Relaxed structures: P3121 BaZnO2(0001) on R-3m B6As(01-12)

2 cells of BaZnO2(0001) on 2 of B6As(01-12), with [11-20] along [2-1-10]; the film is strained by +4.6% and +4.6% in the plane and −4.2% along its normal. The learned potential PET-MAD placed the film on the substrate, for up to three pairs of terminations. DFT then relaxed up to 6 Å on each side of the interface, with the rest of the substrate held and the rest of the film rigid, and the same atoms of each slab alone.

The interface (20 As, 120 B, 18 Ba, 36 O and 18 Zn atoms), relaxed in r2SCAN+rVV10:
212
Lattice="0 6.13 0 -10.6216 0 0 0 0 51.2" pbc="T T F"
B -6.945 3.069 6.524
B -1.634 3.069 6.524
B -5.553 2.263 6.628
B -0.242 2.263 6.628
B -5.552 3.874 6.631
B -0.242 3.874 6.631
As -8.076 6.129 6.688
As -2.765 6.129 6.688
B -7.005 1.594 7.381
B -1.694 1.594 7.381
B -7.004 4.538 7.385
B -1.693 4.538 7.385
B -9.706 3.068 7.705
B -4.395 3.068 7.705
B -7.994 3.066 7.887
B -2.683 3.066 7.887
B -5.413 1.631 8.197
B -0.102 1.631 8.197
B -5.414 4.504 8.2
B -0.103 4.504 8.2
As -9.653 0.002 8.538
As -4.343 0.002 8.538
B -6.888 2.108 9.107
B -1.577 2.108 9.107
B -6.89 4.021 9.11
B -1.58 4.021 9.11
B -5.394 3.066 9.195
B -0.084 3.066 9.195
B -8.758 0 10.315
B -3.447 0 10.315
B -7.274 0.954 10.382
B -1.963 0.954 10.382
B -7.275 5.176 10.383
B -1.964 5.176 10.383
As -9.727 3.064 10.936
As -4.416 3.064 10.936
B -8.738 1.383 11.347
B -3.427 1.383 11.347
B -8.738 4.747 11.347
B -3.427 4.747 11.347
B -6.177 0 11.6
B -0.866 0 11.6
B -9.739 0 11.842
B -4.428 0 11.842
B -7.178 1.383 12.095
B -1.868 1.383 12.095
B -7.178 4.747 12.095
B -1.868 4.747 12.095
As -6.193 3.065 12.517
As -0.882 3.065 12.517
B -7.142 0 13.133
B -1.831 0 13.133
B -8.643 0.949 13.069
B -3.332 0.949 13.069
B -8.643 5.18 13.069
B -3.332 5.18 13.069
B -9.046 2.115 14.332
B -3.735 2.115 14.332
B -10.547 3.065 14.268
B -5.237 3.065 14.268
B -9.046 4.014 14.332
B -3.735 4.014 14.332
As -6.185 0 14.884
As -0.875 0 14.884
B -10.511 1.682 15.305
B -5.2 1.682 15.305
B -10.511 4.448 15.305
B -5.2 4.448 15.305
B -7.95 3.065 15.558
B -2.639 3.065 15.558
B -6.201 3.065 15.801
B -0.89 3.065 15.801
B -8.951 1.682 16.053
B -3.641 1.682 16.053
B -8.951 4.448 16.053
B -3.641 4.448 16.053
As -7.966 0 16.475
As -2.655 0 16.475
B -10.416 2.115 17.027
B -5.105 2.115 17.027
B -10.416 4.014 17.027
B -5.105 4.014 17.027
B -8.914 3.065 17.091
B -3.604 3.065 17.091
B -7.01 0 18.226
B -1.699 0 18.226
B -5.508 0.949 18.29
B -0.198 0.949 18.29
B -5.508 5.18 18.29
B -0.198 5.18 18.29
As -7.958 3.065 18.842
As -2.648 3.065 18.842
B -6.973 1.383 19.264
B -1.662 1.383 19.264
B -6.973 4.747 19.264
B -1.662 4.747 19.264
B -9.723 0 19.516
B -4.412 0 19.516
B -7.974 0 19.759
B -2.663 0 19.759
B -5.414 1.383 20.011
B -0.103 1.383 20.011
B -5.414 4.747 20.011
B -0.103 4.747 20.011
As -9.734 3.063 20.39
As -4.426 3.065 20.435
B -0.084 0.001 21.041
B -6.862 0.945 20.999
B -1.572 0.955 20.975
B -6.856 5.182 20.991
B -1.58 5.182 20.987
B -5.367 6.128 21.062
B -8.742 3.065 22.089
B -1.98 2.113 22.236
B -3.483 3.053 22.186
B -7.254 2.124 22.301
B -7.245 4.006 22.265
B -1.988 4.028 22.262
As -9.779 0.021 22.789
As -4.468 6.106 22.858
B -8.748 1.677 23.146
B -8.745 4.492 23.088
B -3.421 1.649 23.203
B -3.439 4.423 23.25
B -0.894 3.079 23.428
B -9.782 3.077 23.522
B -6.189 3.048 23.593
B -4.422 3.026 23.731
B -1.832 1.67 23.934
B -1.871 4.435 24.023
B -7.202 4.485 24.012
B -7.227 1.656 24.055
As -0.829 0.013 24.517
B -8.658 3.815 24.597
As -6.193 6.123 24.604
B -8.765 2.212 24.796
B -3.264 2.075 24.91
B -3.333 3.906 24.929
B -1.746 3.04 25.105
B -7.245 3.065 25.186
O -3.559 1.196 25.959
Zn -4.159 5.459 26.019
Zn -10.219 1.617 26.111
O -1.035 2.947 26.34
O -6.881 3.119 26.553
Ba -9.988 4.792 27.323
Ba -4.532 2.681 27.601
O -9.492 1.203 27.898
Zn -7.842 2.118 27.928
O -4.546 5.317 27.972
Zn -2.91 5.883 28.586
O -1.258 5.169 29.126
O -6.547 1.849 29.298
Ba -0.785 2.171 29.416
Ba -6.535 5.298 29.509
O -8.949 4.061 29.607
O -3.279 1.306 29.794
Zn -10.329 5.063 30.509
Zn -4.979 1.934 30.566
O -10.291 0.696 31.308
O -4.98 3.761 31.308
Ba -8.093 2.278 31.58
Ba -2.782 5.343 31.58
O -5.82 0.675 31.876
O -0.509 3.74 31.876
Zn -0.515 1.952 32.666
Zn -5.826 5.017 32.666
O -2.081 1.058 33.428
O -7.391 4.123 33.428
Ba -4.597 2.223 33.738
Ba -9.907 5.287 33.738
O -9.65 1.883 34.046
O -4.34 4.948 34.046
Zn -8.111 2.815 34.801
Zn -2.8 5.88 34.801
O -6.576 1.923 35.608
O -1.265 4.988 35.608
Ba -1.01 2.251 35.883
Ba -6.321 5.316 35.883
O -3.482 1.13 36.142
O -8.793 4.195 36.142
Zn -5.037 1.98 36.946
Zn -10.347 5.045 36.946
O -10.291 0.696 37.731
O -4.98 3.761 37.731
Ba -8.093 2.278 38.002
Ba -2.782 5.343 38.002
O -5.82 0.675 38.298
O -0.509 3.74 38.298
Zn -0.515 1.952 39.089
Zn -5.826 5.017 39.089
O -2.123 1.156 39.852
O -7.31 4.088 39.907
Ba -4.562 2.254 40.064
Ba -9.819 5.27 40.183
O -9.559 1.892 40.391
O -4.298 4.992 40.403
Zn -2.788 5.908 41.207
Zn -8.033 2.726 41.309
O -1.252 5.026 41.974
O -6.442 1.858 42.086
Ba -0.936 2.212 42.306
Ba -6.259 5.307 42.304
O -8.731 4.112 42.567
O -3.518 0.972 42.715
Zn -4.836 2.272 43.154
Zn -10.268 5.115 43.351
O -9.982 0.793 43.718
O -4.7 3.942 43.884
Ba -2.603 5.124 44.341
O -0.405 3.778 44.525
Ba -8.864 2.597 44.677

The strained slab of P3121 BaZnO2(0001) alone (18 Ba, 36 O and 18 Zn atoms), relaxed in r2SCAN+rVV10:
72
Lattice="0 6.13 0 -10.6216 0 0 0 0 32" pbc="T T F"
O -7.042 3.244 6.954
Zn -5.971 4.779 7.014
O -2.288 0.842 7.14
Zn -0.596 1.254 7.154
O -7.132 0.054 7.396
Ba -4.677 1.962 7.635
Ba -9.203 4.589 7.628
O -9.731 1.878 7.861
Zn -7.725 1.771 8.045
O -4.346 4.633 7.978
Zn -2.798 5.643 8.575
O -1.282 4.889 9.501
O -6.561 1.873 9.64
O -3.485 1.042 9.973
Ba -1.093 2.284 9.992
Ba -6.357 5.256 9.974
O -8.773 4.301 10.067
Zn -10.341 5.097 10.784
Zn -5.005 1.958 10.851
O -10.28 0.695 11.655
O -4.969 3.76 11.655
Ba -8.082 2.278 11.926
Ba -2.772 5.343 11.926
O -5.809 0.675 12.222
O -0.499 3.74 12.222
Zn -0.505 1.952 13.012
Zn -5.816 5.017 13.012
O -2.07 1.058 13.774
O -7.381 4.123 13.774
Ba -4.586 2.222 14.085
Ba -9.897 5.287 14.085
O -9.64 1.883 14.392
O -4.329 4.948 14.392
Zn -8.1 2.815 15.148
Zn -2.79 5.88 15.148
O -6.565 1.923 15.954
O -1.254 4.988 15.954
Ba -1 2.25 16.23
Ba -6.311 5.316 16.23
O -3.472 1.13 16.488
O -8.783 4.195 16.488
Zn -5.026 1.98 17.293
Zn -10.337 5.045 17.293
O -10.28 0.695 18.077
O -4.969 3.76 18.077
Ba -8.082 2.278 18.348
Ba -2.772 5.343 18.348
O -5.809 0.675 18.644
O -0.499 3.74 18.644
Zn -0.505 1.952 19.435
Zn -5.816 5.017 19.435
O -2.112 1.156 20.199
O -7.299 4.088 20.253
Ba -4.552 2.253 20.41
Ba -9.809 5.27 20.529
O -9.549 1.892 20.738
O -4.288 4.991 20.749
Zn -2.777 5.908 21.553
Zn -8.022 2.726 21.655
O -1.241 5.025 22.32
O -6.432 1.857 22.432
Ba -6.248 5.306 22.65
Ba -0.926 2.212 22.652
O -8.72 4.112 22.913
O -3.508 0.972 23.061
Zn -4.825 2.272 23.5
Zn -10.258 5.114 23.697
O -9.972 0.793 24.064
O -4.689 3.941 24.231
Ba -2.592 5.124 24.687
O -0.395 3.778 24.871
Ba -8.854 2.597 25.023

The interface (20 As, 120 B, 18 Ba, 36 O and 18 Zn atoms), relaxed in r2SCAN+rVV10:
212
Lattice="0 6.13 0 -10.6216 0 0 0 0 51.84" pbc="T T F"
B -6.945 3.069 6.629
B -1.634 3.069 6.629
B -5.553 2.263 6.733
B -0.242 2.263 6.733
B -5.552 3.874 6.736
B -0.242 3.874 6.736
As -8.076 6.129 6.793
As -2.765 6.129 6.793
B -7.005 1.594 7.486
B -1.694 1.594 7.486
B -7.004 4.538 7.49
B -1.693 4.538 7.49
B -9.706 3.068 7.81
B -4.395 3.068 7.81
B -7.994 3.066 7.992
B -2.683 3.066 7.992
B -5.413 1.631 8.302
B -0.102 1.631 8.302
B -5.414 4.504 8.305
B -0.103 4.504 8.305
As -9.653 0.002 8.643
As -4.343 0.002 8.643
B -6.888 2.108 9.212
B -1.577 2.108 9.212
B -6.89 4.021 9.215
B -1.58 4.021 9.215
B -5.394 3.066 9.3
B -0.084 3.066 9.3
B -8.758 0 10.419
B -3.447 0 10.419
B -7.274 0.954 10.487
B -1.963 0.954 10.487
B -7.275 5.176 10.488
B -1.964 5.176 10.488
As -9.727 3.064 11.041
As -4.416 3.064 11.041
B -8.738 1.383 11.452
B -3.427 1.383 11.452
B -8.738 4.747 11.452
B -3.427 4.747 11.452
B -6.177 0 11.705
B -0.866 0 11.705
B -9.739 0 11.947
B -4.428 0 11.947
B -7.178 1.383 12.2
B -1.868 1.383 12.2
B -7.178 4.747 12.2
B -1.868 4.747 12.2
As -6.193 3.065 12.622
As -0.882 3.065 12.622
B -7.142 0 13.238
B -1.831 0 13.238
B -8.643 0.949 13.174
B -3.332 0.949 13.174
B -8.643 5.18 13.174
B -3.332 5.18 13.174
B -9.046 2.115 14.437
B -3.735 2.115 14.437
B -10.547 3.065 14.372
B -5.237 3.065 14.372
B -9.046 4.014 14.437
B -3.735 4.014 14.437
As -6.185 0 14.989
As -0.875 0 14.989
B -10.511 1.682 15.41
B -5.2 1.682 15.41
B -10.511 4.448 15.41
B -5.2 4.448 15.41
B -7.95 3.065 15.663
B -2.639 3.065 15.663
B -6.201 3.065 15.905
B -0.89 3.065 15.905
B -8.951 1.682 16.158
B -3.641 1.682 16.158
B -8.951 4.448 16.158
B -3.641 4.448 16.158
As -7.966 0 16.58
As -2.655 0 16.58
B -10.416 2.115 17.132
B -5.105 2.115 17.132
B -10.416 4.014 17.132
B -5.105 4.014 17.132
B -8.914 3.065 17.196
B -3.604 3.065 17.196
B -7.01 0 18.331
B -1.699 0 18.331
B -5.508 0.949 18.395
B -0.198 0.949 18.395
B -5.508 5.18 18.395
B -0.198 5.18 18.395
As -7.958 3.065 18.947
As -2.648 3.065 18.947
B -6.973 1.383 19.368
B -1.662 1.383 19.368
B -6.973 4.747 19.368
B -1.662 4.747 19.368
B -9.723 0 19.621
B -4.412 0 19.621
B -7.974 0 19.864
B -2.663 0 19.864
B -5.414 1.383 20.116
B -0.103 1.383 20.116
B -5.414 4.747 20.116
B -0.103 4.747 20.116
As -9.736 3.067 20.532
As -4.426 3.065 20.555
B -0.078 0 21.149
B -6.879 0.944 21.08
B -1.572 0.95 21.076
B -6.871 5.184 21.083
B -1.582 5.187 21.08
B -5.377 6.128 21.166
B -7.284 2.101 22.329
B -1.983 2.112 22.332
B -8.768 3.085 22.27
B -3.48 3.055 22.328
B -7.277 4.021 22.338
B -1.99 4.039 22.344
As -9.774 0.016 22.904
As -4.476 6.11 22.972
B -3.42 1.635 23.335
B -8.766 1.686 23.287
B -8.749 4.489 23.293
B -3.442 4.451 23.377
B -0.861 3.084 23.517
B -6.19 3.04 23.581
B -9.758 3.098 23.767
B -4.418 3.03 23.86
B -7.209 1.599 24.046
B -1.806 1.614 24.022
B -7.172 4.508 24.046
B -1.847 4.506 24.068
As -0.798 0.008 24.649
As -6.154 6.106 24.707
B -7.369 3.056 24.838
B -1.884 3.063 24.876
B -8.737 2.174 24.997
B -3.232 2.025 25.085
B -3.277 3.922 25.085
B -8.733 4.072 25.072
O -8.998 4.872 26.145
O -3.471 1.26 26.218
Zn -9.684 0.755 26.261
Ba -5.63 2.406 26.819
Zn -3.493 5.101 26.915
O -10.188 1.08 28.043
O -5.093 4.597 28.027
Ba -1.924 2.389 28.229
O -2.109 5.095 28.361
Ba -7.6 5.59 28.356
O -6.993 1.983 28.835
Zn -0.462 5.827 29.102
Zn -5.662 3.205 29.543
O -4.032 2.226 29.922
O -9.578 5.006 30.075
Ba -9.217 2.319 30.247
Ba -3.854 5.594 30.298
O -1.203 1.171 30.535
O -6.396 4.502 30.764
Zn -2.665 2.17 31.407
Zn -8.075 5.193 31.47
O -7.991 0.87 32.209
O -2.68 3.935 32.209
Ba -5.793 2.453 32.48
Ba -0.482 5.518 32.48
O -3.52 0.85 32.776
O -8.831 3.915 32.776
Zn -8.837 2.127 33.566
Zn -3.526 5.192 33.566
O -10.402 1.233 34.328
O -5.091 4.298 34.328
Ba -2.297 2.397 34.638
Ba -7.607 5.462 34.638
O -7.351 2.058 34.946
O -2.04 5.123 34.946
Zn -5.811 2.99 35.701
Zn -0.5 6.055 35.701
O -4.276 2.098 36.508
O -9.586 5.163 36.508
Ba -9.332 2.425 36.783
Ba -4.021 5.49 36.783
O -1.183 1.305 37.042
O -6.493 4.37 37.042
Zn -2.737 2.155 37.846
Zn -8.048 5.22 37.846
O -7.991 0.87 38.631
O -2.68 3.935 38.631
Ba -5.793 2.453 38.902
Ba -0.482 5.518 38.902
O -3.52 0.85 39.198
O -8.831 3.915 39.198
Zn -8.837 2.127 39.989
Zn -3.526 5.192 39.989
O -10.347 1.238 40.818
O -5.078 4.324 40.76
Ba -2.195 2.418 40.964
Ba -7.553 5.441 41.013
O -2 5.17 41.272
O -7.273 2.089 41.365
Zn -0.481 6.001 42.138
Zn -5.742 3.003 42.237
O -4.111 2.149 42.869
O -9.682 4.994 42.964
Ba -9.212 2.418 43.205
Ba -3.953 5.553 43.211
O -6.556 4.523 43.347
O -1.281 1.226 43.521
Zn -2.571 2.591 43.999
Zn -7.821 5.54 44.168
O -2.288 4.253 44.678
O -8.706 0.702 45.018
Ba -0.389 5.743 45.262

The strained slab of P3121 BaZnO2(0001) alone (18 Ba, 36 O and 18 Zn atoms), relaxed in r2SCAN+rVV10:
72
Lattice="0 6.13 0 -10.6216 0 0 0 0 33.6" pbc="T T F"
O -7.985 0.542 7.167
Ba -6.135 2.303 7.356
O -4.167 1.053 7.943
Zn -9.444 1.091 7.952
Zn -3.736 5.53 8.584
O -5.024 4.17 9
O -0.075 1.445 9.131
Ba -2.496 2.457 9.347
Ba -7.284 5.594 9.516
O -7.232 2.066 9.742
O -2.204 5.131 9.713
Zn -0.577 6.021 10.348
Zn -5.732 2.975 10.501
O -9.533 5.226 11.123
O -4.233 2.102 11.348
Ba -9.301 2.404 11.394
Ba -3.959 5.498 11.69
O -1.188 1.207 11.809
O -6.431 4.408 11.82
Zn -2.671 2.156 12.608
Zn -8.064 5.215 12.592
O -7.975 0.877 13.387
O -2.664 3.942 13.387
Ba -5.777 2.459 13.659
Ba -0.467 5.524 13.659
O -3.504 0.857 13.954
O -8.815 3.922 13.954
Zn -8.821 2.133 14.745
Zn -3.511 5.198 14.745
O -10.387 1.239 15.507
O -5.076 4.304 15.507
Ba -2.281 2.404 15.817
Ba -7.592 5.469 15.817
O -7.335 2.064 16.125
O -2.024 5.129 16.125
Zn -5.795 2.996 16.88
Zn -0.485 6.061 16.88
O -4.26 2.105 17.687
O -9.571 5.17 17.687
Ba -9.317 2.432 17.962
Ba -4.006 5.497 17.962
O -1.167 1.311 18.221
O -6.478 4.376 18.221
Zn -2.721 2.162 19.025
Zn -8.032 5.227 19.025
O -7.975 0.877 19.809
O -2.664 3.942 19.809
Ba -5.777 2.459 20.081
Ba -0.467 5.524 20.081
O -3.504 0.857 20.376
O -8.815 3.922 20.376
Zn -8.821 2.133 21.167
Zn -3.511 5.198 21.167
O -5.062 4.331 21.938
O -10.331 1.245 21.997
Ba -2.179 2.424 22.143
Ba -7.538 5.448 22.191
O -7.258 2.095 22.543
O -1.984 5.177 22.451
Zn -0.465 6.007 23.317
Zn -5.727 3.01 23.416
O -4.095 2.156 24.047
O -9.666 5 24.143
Ba -9.197 2.425 24.384
Ba -3.937 5.56 24.39
O -6.541 4.53 24.526
O -1.265 1.232 24.7
Zn -2.555 2.597 25.178
Zn -7.805 5.546 25.347
O -2.272 4.259 25.857
O -8.691 0.709 26.197
Ba -0.374 5.749 26.441

The interface (20 As, 120 B, 18 Ba, 36 O and 18 Zn atoms), relaxed in r2SCAN+rVV10:
212
Lattice="0 6.13 0 -10.6216 0 0 0 0 51.2" pbc="T T F"
B -6.945 3.069 6.697
B -1.634 3.069 6.697
B -5.553 2.263 6.801
B -0.242 2.263 6.801
B -5.552 3.874 6.804
B -0.242 3.874 6.804
As -8.076 6.129 6.861
As -2.765 6.129 6.861
B -7.005 1.594 7.554
B -1.694 1.594 7.554
B -7.004 4.538 7.558
B -1.693 4.538 7.558
B -9.706 3.068 7.878
B -4.395 3.068 7.878
B -7.994 3.066 8.06
B -2.683 3.066 8.06
B -5.413 1.631 8.37
B -0.102 1.631 8.37
B -5.414 4.504 8.373
B -0.103 4.504 8.373
As -9.653 0.002 8.711
As -4.343 0.002 8.711
B -6.888 2.108 9.28
B -1.577 2.108 9.28
B -6.89 4.021 9.283
B -1.58 4.021 9.283
B -5.394 3.066 9.368
B -0.084 3.066 9.368
B -8.758 0 10.488
B -3.447 0 10.488
B -7.274 0.954 10.555
B -1.963 0.954 10.555
B -7.275 5.176 10.556
B -1.964 5.176 10.556
As -9.727 3.064 11.109
As -4.416 3.064 11.109
B -8.738 1.383 11.52
B -3.427 1.383 11.52
B -8.738 4.747 11.52
B -3.427 4.747 11.52
B -6.177 0 11.773
B -0.866 0 11.773
B -9.739 0 12.015
B -4.428 0 12.015
B -7.178 1.383 12.268
B -1.868 1.383 12.268
B -7.178 4.747 12.268
B -1.868 4.747 12.268
As -6.193 3.065 12.69
As -0.882 3.065 12.69
B -8.643 0.949 13.242
B -3.332 0.949 13.242
B -8.643 5.18 13.242
B -3.332 5.18 13.242
B -7.142 0 13.306
B -1.831 0 13.306
B -10.547 3.065 14.441
B -5.237 3.065 14.441
B -9.046 2.115 14.505
B -3.735 2.115 14.505
B -9.046 4.014 14.505
B -3.735 4.014 14.505
As -6.185 0 15.057
As -0.875 0 15.057
B -10.511 1.682 15.478
B -5.2 1.682 15.478
B -10.511 4.448 15.478
B -5.2 4.448 15.478
B -7.95 3.065 15.731
B -2.639 3.065 15.731
B -6.201 3.065 15.973
B -0.89 3.065 15.973
B -8.951 1.682 16.226
B -3.641 1.682 16.226
B -8.951 4.448 16.226
B -3.641 4.448 16.226
As -7.966 0 16.648
As -2.655 0 16.648
B -10.416 2.115 17.2
B -5.105 2.115 17.2
B -10.416 4.014 17.2
B -5.105 4.014 17.2
B -8.914 3.065 17.264
B -3.604 3.065 17.264
B -7.01 0 18.399
B -1.699 0 18.399
B -5.508 0.949 18.463
B -0.198 0.949 18.463
B -5.508 5.18 18.463
B -0.198 5.18 18.463
As -7.958 3.065 19.015
As -2.648 3.065 19.015
B -6.973 1.383 19.436
B -1.662 1.383 19.436
B -6.973 4.747 19.436
B -1.662 4.747 19.436
B -9.723 0 19.689
B -4.412 0 19.689
B -7.974 0 19.932
B -2.663 0 19.932
B -5.414 1.383 20.184
B -0.103 1.383 20.184
B -5.414 4.747 20.184
B -0.103 4.747 20.184
As -9.745 3.059 20.574
As -4.422 3.069 20.593
B -0.074 0.001 21.234
B -6.878 0.945 21.163
B -1.559 0.954 21.158
B -6.882 5.18 21.152
B -1.565 5.181 21.172
B -5.377 6.126 21.216
B -8.796 3.039 22.304
B -3.451 3.079 22.324
B -7.291 2.119 22.437
B -1.952 2.11 22.431
B -7.303 3.999 22.405
B -1.956 4.018 22.492
As -9.806 0 23.027
As -4.464 6.115 22.983
B -3.428 1.654 23.317
B -8.78 4.453 23.31
B -8.75 1.649 23.381
B -3.427 4.465 23.408
B -6.2 3.074 23.654
B -0.892 3.059 23.701
B -9.76 3.031 23.814
B -4.46 3.073 23.806
B -7.193 4.487 24.121
B -1.868 1.636 24.174
B -7.168 1.665 24.182
B -1.874 4.468 24.238
As -6.171 6.128 24.639
B -3.287 2.34 24.826
B -8.599 3.788 24.845
As -0.843 6.128 24.837
B -8.613 2.225 25.022
B -3.413 4.022 25.181
B -7.068 3.119 25.278
B -1.791 3.046 25.362
O -3.904 4.664 26.283
O -1.277 3.006 26.66
Zn -5.907 4.067 26.977
Ba -4.639 1.057 27.071
Ba -8.902 5.256 27.106
Zn -1.122 1.431 27.727
O -6.459 5.795 27.858
O -10.366 0.564 28.629
O -5.199 3.156 28.595
Ba -2.64 4.416 28.731
O -2.722 1.216 28.939
Ba -7.821 1.772 28.999
O -8.557 4.102 29.308
Zn -4.358 2.055 29.979
Zn -9.862 5.266 30.032
O -0.793 4.34 30.673
Ba -6.313 4.692 30.677
O -5.895 1.187 30.799
Ba -0.935 1.595 31.046
O -3.649 3.427 31.183
O -9.067 0.483 31.283
Zn -7.492 1.313 32.085
Zn -2.181 4.378 32.085
O -2.238 0.028 32.869
O -7.549 3.093 32.869
Ba -4.436 1.611 33.141
Ba -9.747 4.676 33.141
O -6.709 0.008 33.436
O -1.398 3.073 33.436
Zn -1.392 1.284 34.227
Zn -6.703 4.349 34.227
O -10.448 0.39 34.989
O -5.137 3.455 34.989
Ba -7.932 1.555 35.299
Ba -2.622 4.62 35.299
O -2.879 1.215 35.606
O -8.189 4.28 35.606
Zn -4.418 2.147 36.362
Zn -9.729 5.212 36.362
O -5.953 1.256 37.169
O -0.642 4.321 37.169
Ba -0.897 1.583 37.444
Ba -6.208 4.648 37.444
O -9.046 0.462 37.703
O -3.736 3.527 37.703
Zn -7.492 1.313 38.507
Zn -2.181 4.378 38.507
O -2.238 0.028 39.291
O -7.549 3.093 39.291
Ba -4.436 1.611 39.563
Ba -9.747 4.676 39.563
O -6.709 0.008 39.858
O -1.398 3.073 39.858
Zn -1.426 1.344 40.734
Zn -6.718 4.337 40.667
O -10.461 0.599 41.437
O -5.192 3.427 41.516
Ba -2.822 4.666 41.533
Ba -8.066 1.505 41.559
O -8.278 4.256 41.868
O -2.987 1.144 42.013
Zn -4.49 1.906 42.942
O -6.018 0.882 43.54
Zn -9.418 4.185 43.474
O -0.788 4.273 43.698
Ba -0.255 0.88 43.911
Ba -6.386 4.356 43.889
O -8.788 2.495 44.167
O -3.991 3.265 44.339
Zn -2.297 3.671 44.37
Zn -7.634 1.078 44.507
O -8.731 5.683 44.52

The strained slab of P3121 BaZnO2(0001) alone (18 Ba, 36 O and 18 Zn atoms), relaxed in r2SCAN+rVV10:
72
Lattice="0 6.13 0 -10.6216 0 0 0 0 32" pbc="T T F"
Ba -0.089 4.839 7.003
O -2.273 5.993 7.144
Ba -4.442 1.23 7.334
O -6.573 0.037 7.748
O -1.232 3.029 7.937
Zn -1.486 1.215 8.31
Zn -6.674 4.496 8.495
O -5.355 3.198 8.939
O -10.576 0.202 9.088
Ba -8.101 1.396 9.376
Ba -2.796 4.448 9.372
O -8.275 4.089 9.587
O -3.108 1.096 9.685
Zn -9.877 4.955 10.356
Zn -4.635 2.001 10.457
O -6.146 1.079 11.263
O -0.783 4.124 11.282
Ba -1.06 1.368 11.486
Ba -6.419 4.47 11.61
O -9.162 0.199 11.742
O -3.966 3.372 11.796
Zn -7.668 1.123 12.582
Zn -2.358 4.188 12.582
O -7.725 2.903 13.366
O -2.414 5.968 13.366
Ba -4.612 1.421 13.638
Ba -9.923 4.486 13.638
O -1.574 2.883 13.933
O -6.885 5.948 13.933
Zn -1.568 1.095 14.724
Zn -6.879 4.16 14.724
O -0.003 0.201 15.486
O -5.314 3.266 15.486
Ba -8.109 1.365 15.796
Ba -2.798 4.43 15.796
O -3.055 1.026 16.104
O -8.366 4.091 16.104
Zn -4.594 1.958 16.859
Zn -9.905 5.023 16.859
O -6.13 1.066 17.666
O -0.819 4.131 17.666
Ba -1.073 1.393 17.941
Ba -6.384 4.458 17.941
O -9.223 0.273 18.2
O -3.912 3.338 18.2
Zn -7.668 1.123 19.004
Zn -2.358 4.188 19.004
O -7.725 2.903 19.788
O -2.414 5.968 19.788
Ba -4.612 1.421 20.06
Ba -9.923 4.486 20.06
O -1.574 2.883 20.355
O -6.885 5.948 20.355
Zn -1.602 1.155 21.232
Zn -6.895 4.148 21.164
O -0.016 0.41 21.934
O -5.368 3.238 22.013
Ba -2.998 4.476 22.03
Ba -8.242 1.316 22.057
O -8.454 4.067 22.365
O -3.163 0.955 22.51
Zn -4.666 1.717 23.439
O -6.194 0.693 24.037
Zn -9.595 3.995 23.972
O -0.964 4.083 24.195
Ba -0.431 0.69 24.408
Ba -6.562 4.166 24.386
O -8.965 2.305 24.664
O -4.167 3.075 24.836
Zn -2.474 3.481 24.868
Zn -7.81 0.888 25.004
O -8.908 5.493 25.017
